BaZn2PAs (P4mm)

The formula and the starting structure were drawn at random, so another structure may well be more stable.

r2SCAN: meta-GGA DFT (VASP), gave the structure
HSE06: hybrid DFT (VASP), at the r2SCAN geometry
PBEsol: plane-wave DFT (GPAW), relaxed for itself
PET-MAD-S 1.6: machine-learned potential, relaxed for itself

Computing times, on virtual CPUs of a shared Intel Xeon server
Method | k-points | One run
r2SCAN (VASP) | 9×9×5 | not given
r2SCAN (GPAW) | 9×9×5 | 71 s on 8 CPUs
PBEsol (GPAW) | 9×9×5 | 76 s on 2 CPUs
HSE06 (VASP) | 5×5×3 | not given
PET-MAD-S 1.6 | n/a | under 1 s on 1 CPU
One run is the wall time to compute the 5-atom cell from scratch, at fixed geometry with those k-points, plus any analysis of its bands, orbitals and charges, which differs between methods.

A machine-learned potential finds that this structure, once disturbed, distorts and gains at least 61 meV per atom. The formation energy's elemental references include orthorhombic P. The density of states is a broadened average over interpolated bands, and can be 20% or more from the value at the Fermi level itself.

The crystal is tetragonal (P4mm). Its primitive cell in POSCAR format:
BaZn2PAs
1.0
4.2184 0 0
0 4.2184 0
0 0 7.27
P Zn As Ba
1 2 1 1
Direct
0.5 0.5 0.4058
0 0.5 0.5654
0.5 0 0.5654
0 0 0.7914
0.5 0.5 0.9723

Property | Method and value
Band gap (eV) | r2SCAN gives 0.20, HSE06 gives 0.57, PBEsol gives 0.00
Formation energy (eV/atom) | r2SCAN gives −0.705, PBEsol gives −0.554, PET-MAD-S 1.6 gives −0.729
Volume per atom (Å³) | r2SCAN gives 25.87, PBEsol gives 25.20, PET-MAD-S 1.6 gives 26.01
Density of states at E_F (states/eV per atom) | PBEsol gives 0.06

At 0 K, PET-MAD-S 1.6 finds it unstable against strain.